Relaxed structures: Cmc21 Ca3Ti2O7(100) on P42/nmc ZrO2(100)

2 cells of Ca3Ti2O7(100) on 3 of ZrO2(100), with [010] along [001]; the film is strained by −0.8% and −3.7% in the plane and +2.2% along its normal. The learned potential PET-MAD placed the film on the substrate, for up to three pairs of terminations. DFT then relaxed up to 6 Å on each side of the interface, with the rest of the substrate held and the rest of the film rigid, and the same atoms of each slab alone.

The interface (24 Ca, 122 O, 16 Ti and 33 Zr atoms), relaxed in r2SCAN+rVV10:
195
Lattice="0 5.2012 0 -10.7875 0 0 0 0 51.2" pbc="T T F"
O -8.991 0.977 6.637
O -5.395 0.977 6.637
O -1.799 0.977 6.637
O -8.99 3.428 6.692
O -5.395 3.428 6.692
O -1.799 3.428 6.692
Zr -7.192 2.107 6.976
Zr -3.596 2.107 6.976
Zr 0 2.107 6.976
Zr -8.989 4.759 8.242
Zr -5.393 4.759 8.242
Zr -1.797 4.759 8.242
O -10.786 0.749 8.495
O -7.19 0.749 8.495
O -3.594 0.749 8.495
O -7.193 3.389 8.529
O -3.597 3.389 8.529
O -0.001 3.389 8.529
O -8.992 4.185 10.305
O -5.396 4.185 10.305
O -1.8 4.185 10.305
O -8.989 1.598 10.46
O -5.393 1.598 10.46
O -1.797 1.598 10.46
Zr -10.785 2.546 10.463
Zr -7.189 2.546 10.463
Zr -3.593 2.546 10.463
Zr -8.99 0 12.147
Zr -5.394 0 12.147
Zr -1.798 0 12.147
O -7.192 1.041 12.147
O -3.596 1.041 12.147
O 0 1.041 12.147
O -7.192 3.642 12.147
O -3.596 3.642 12.147
O 0 3.642 12.147
O -8.99 1.559 13.945
O -5.394 1.559 13.945
O -1.798 1.559 13.945
Zr -7.192 2.601 13.945
Zr -3.596 2.601 13.945
Zr 0 2.601 13.945
O -8.99 4.16 13.945
O -5.394 4.16 13.945
O -1.798 4.16 13.945
Zr -8.99 0 15.743
Zr -5.394 0 15.743
Zr -1.798 0 15.743
O -7.192 1.041 15.743
O -3.596 1.041 15.743
O 0 1.041 15.743
O -7.192 3.642 15.743
O -3.596 3.642 15.743
O 0 3.642 15.743
O -8.99 1.559 17.541
O -5.394 1.559 17.541
O -1.798 1.559 17.541
Zr -7.192 2.601 17.541
Zr -3.596 2.601 17.541
Zr 0 2.601 17.541
O -8.99 4.16 17.541
O -5.394 4.16 17.541
O -1.798 4.16 17.541
Zr -8.99 0 19.339
Zr -5.394 0 19.339
Zr -1.798 0 19.339
O -7.192 1.041 19.339
O -3.596 1.041 19.339
O 0 1.041 19.339
O -7.192 3.642 19.339
O -3.596 3.642 19.339
O 0 3.642 19.339
O -1.716 1.583 21.034
O -8.969 1.546 21.116
Zr -3.535 2.533 21.103
Zr -10.725 2.579 21.053
Zr -7.242 2.607 21.107
O -1.845 4.166 21.128
O -5.441 1.554 21.192
O -5.456 4.129 21.154
O -8.976 4.182 21.172
O -3.485 0.936 22.575
O -0.063 3.533 22.845
Zr -5.217 5.171 22.908
O -3.575 3.672 22.95
Zr -1.761 5.085 23.014
O -7.117 0.768 23.127
O -10.758 0.944 23.054
O -7.467 3.373 23.067
Zr -9.016 4.932 23.24
O -4.988 1.347 24.604
Zr -6.867 2.192 24.613
Zr -0.08 2.365 24.582
O -2.046 1.438 24.696
Zr -3.556 2.897 24.782
O -5.518 3.88 24.758
O -1.661 3.987 24.821
O -8.848 1.465 24.89
O -9.664 4.05 24.916
O -0.264 1.878 26.802
O -3.506 3.416 26.8
O -6.372 1.822 26.891
Ca -10.763 4.285 26.925
Ca -2.639 1.191 26.959
Ca -5.799 4.215 27.012
O -8.348 3.892 27.115
Ca -8.63 1.583 27.168
O -4.275 0.401 28.372
O -1.562 5.068 28.417
O -9.708 0.381 28.725
Ti -5.918 1.52 28.784
Ti -3.223 4.024 28.776
O -6.882 5.115 28.839
Ti -0.45 1.514 28.886
Ti -8.472 4.091 28.906
O -2.1 2.459 29.008
O -10.139 3.001 29.118
O -4.814 3.041 29.125
O -7.481 2.492 29.284
O -3.057 4.395 30.696
O -5.686 1.155 30.813
O -0.456 1.164 30.773
Ca -3.402 1.52 30.768
Ca -6.083 4.062 30.835
Ca -0.673 4.055 30.757
Ca -8.796 1.505 30.855
O -8.495 4.438 30.879
O -7.471 2.524 32.479
O -2.077 2.524 32.479
O -10.167 3.046 32.482
O -4.773 3.046 32.482
Ti -5.841 1.482 32.751
Ti -0.447 1.482 32.751
Ti -8.533 4.081 32.75
Ti -3.139 4.081 32.75
O -9.656 0.442 32.972
O -4.262 0.442 32.972
O -6.959 5.132 32.972
O -1.565 5.132 32.972
Ca -8.341 1.494 34.542
Ca -2.948 1.494 34.542
Ca -5.633 4.074 34.543
Ca -0.239 4.074 34.543
O -5.955 1.769 34.7
O -0.561 1.769 34.7
O -8.642 3.811 34.701
O -3.248 3.811 34.701
O -8.642 1.211 36.804
O -3.248 1.211 36.804
O -5.956 4.371 36.804
O -0.562 4.371 36.804
Ca -5.632 1.472 36.962
Ca -0.239 1.472 36.962
Ca -8.34 4.094 36.962
Ca -2.946 4.094 36.962
O -6.957 2.53 38.531
O -1.563 2.53 38.531
O -9.656 3.041 38.532
O -4.262 3.041 38.532
Ti -8.534 1.479 38.753
Ti -3.14 1.479 38.753
Ti -5.84 4.081 38.753
Ti -0.447 4.081 38.753
O -10.165 0.444 39.023
O -4.772 0.444 39.023
O -7.469 5.125 39.026
O -2.075 5.125 39.026
Ca -6.079 1.457 40.69
Ca -0.685 1.457 40.69
O -8.462 1.809 40.698
O -3.068 1.809 40.698
O -5.768 3.76 40.698
O -0.374 3.76 40.698
Ca -8.777 4.108 40.69
Ca -3.383 4.108 40.69
O -10.201 0.476 42.402
O -4.808 0.476 42.402
O -7.505 5.092 42.401
O -2.111 5.092 42.401
Ti -8.524 1.485 42.671
Ti -3.13 1.485 42.671
Ti -5.828 4.083 42.672
Ti -0.434 4.083 42.672
O -6.927 2.496 42.875
O -1.533 2.496 42.875
O -9.625 3.073 42.877
O -4.231 3.073 42.877
Ca -5.604 1.43 44.396
Ca -0.21 1.43 44.396
Ca -8.301 4.137 44.398
Ca -2.908 4.137 44.398
O -8.668 1.211 44.571
O -3.275 1.211 44.571
O -5.975 4.359 44.57
O -0.581 4.359 44.57

The strained slab of Cmc21 Ca3Ti2O7(100) alone (24 Ca, 56 O and 16 Ti atoms), relaxed in r2SCAN+rVV10:
96
Lattice="0 5.2012 0 -10.7875 0 0 0 0 30.72" pbc="T T F"
O -5.966 1.754 6.534
O -0.574 1.757 6.533
O -8.661 3.817 6.534
O -3.273 3.817 6.534
Ca -8.297 1.539 6.711
Ca -2.905 1.539 6.71
Ca -5.604 4.031 6.71
Ca -0.204 4.032 6.71
O -9.61 0.481 8.238
O -4.215 0.483 8.241
O -6.913 5.091 8.241
O -1.519 5.09 8.237
Ti -5.823 1.482 8.438
Ti -0.431 1.482 8.436
Ti -8.52 4.089 8.438
Ti -3.127 4.089 8.436
O -7.505 2.489 8.705
O -2.111 2.489 8.704
O -10.201 3.082 8.704
O -4.808 3.083 8.705
O -5.768 1.163 10.408
O -0.375 1.163 10.407
Ca -8.781 1.514 10.421
Ca -3.386 1.513 10.421
Ca -6.08 4.056 10.421
Ca -0.687 4.056 10.42
O -8.464 4.41 10.408
O -3.07 4.409 10.408
O -7.467 2.525 12.088
O -2.073 2.525 12.088
O -10.163 3.047 12.091
O -4.769 3.047 12.091
Ti -5.837 1.483 12.36
Ti -0.443 1.483 12.36
Ti -8.529 4.082 12.359
Ti -3.135 4.082 12.359
O -9.652 0.443 12.581
O -4.258 0.443 12.581
O -6.955 5.133 12.581
O -1.561 5.133 12.581
Ca -8.338 1.495 14.151
Ca -2.944 1.495 14.151
Ca -5.629 4.076 14.152
Ca -0.235 4.076 14.152
O -5.951 1.77 14.309
O -0.557 1.77 14.309
O -8.638 3.812 14.31
O -3.244 3.812 14.31
O -8.637 1.212 16.413
O -3.244 1.212 16.413
O -5.952 4.372 16.413
O -0.559 4.372 16.413
Ca -5.628 1.473 16.571
Ca -0.235 1.473 16.571
Ca -8.336 4.095 16.571
Ca -2.942 4.095 16.571
O -6.953 2.531 18.14
O -1.559 2.531 18.14
O -9.652 3.042 18.141
O -4.258 3.042 18.141
Ti -8.53 1.48 18.361
Ti -3.136 1.48 18.361
Ti -5.836 4.082 18.362
Ti -0.443 4.082 18.362
O -10.162 0.445 18.632
O -4.768 0.445 18.632
O -7.465 5.126 18.635
O -2.071 5.126 18.635
Ca -6.075 1.458 20.299
Ca -0.681 1.458 20.299
O -8.458 1.81 20.307
O -3.064 1.81 20.307
O -5.764 3.761 20.307
O -0.37 3.761 20.307
Ca -8.773 4.109 20.299
Ca -3.379 4.109 20.299
O -10.197 0.477 22.011
O -4.803 0.477 22.011
O -7.501 5.093 22.009
O -2.107 5.093 22.009
Ti -8.52 1.486 22.28
Ti -3.126 1.486 22.28
Ti -5.824 4.084 22.281
Ti -0.43 4.084 22.281
O -6.923 2.497 22.483
O -1.529 2.497 22.483
O -9.621 3.074 22.486
O -4.227 3.074 22.486
Ca -5.6 1.431 24.004
Ca -0.206 1.431 24.004
Ca -8.297 4.138 24.007
Ca -2.904 4.138 24.007
O -8.664 1.212 24.18
O -3.271 1.212 24.18
O -5.971 4.36 24.179
O -0.577 4.36 24.179
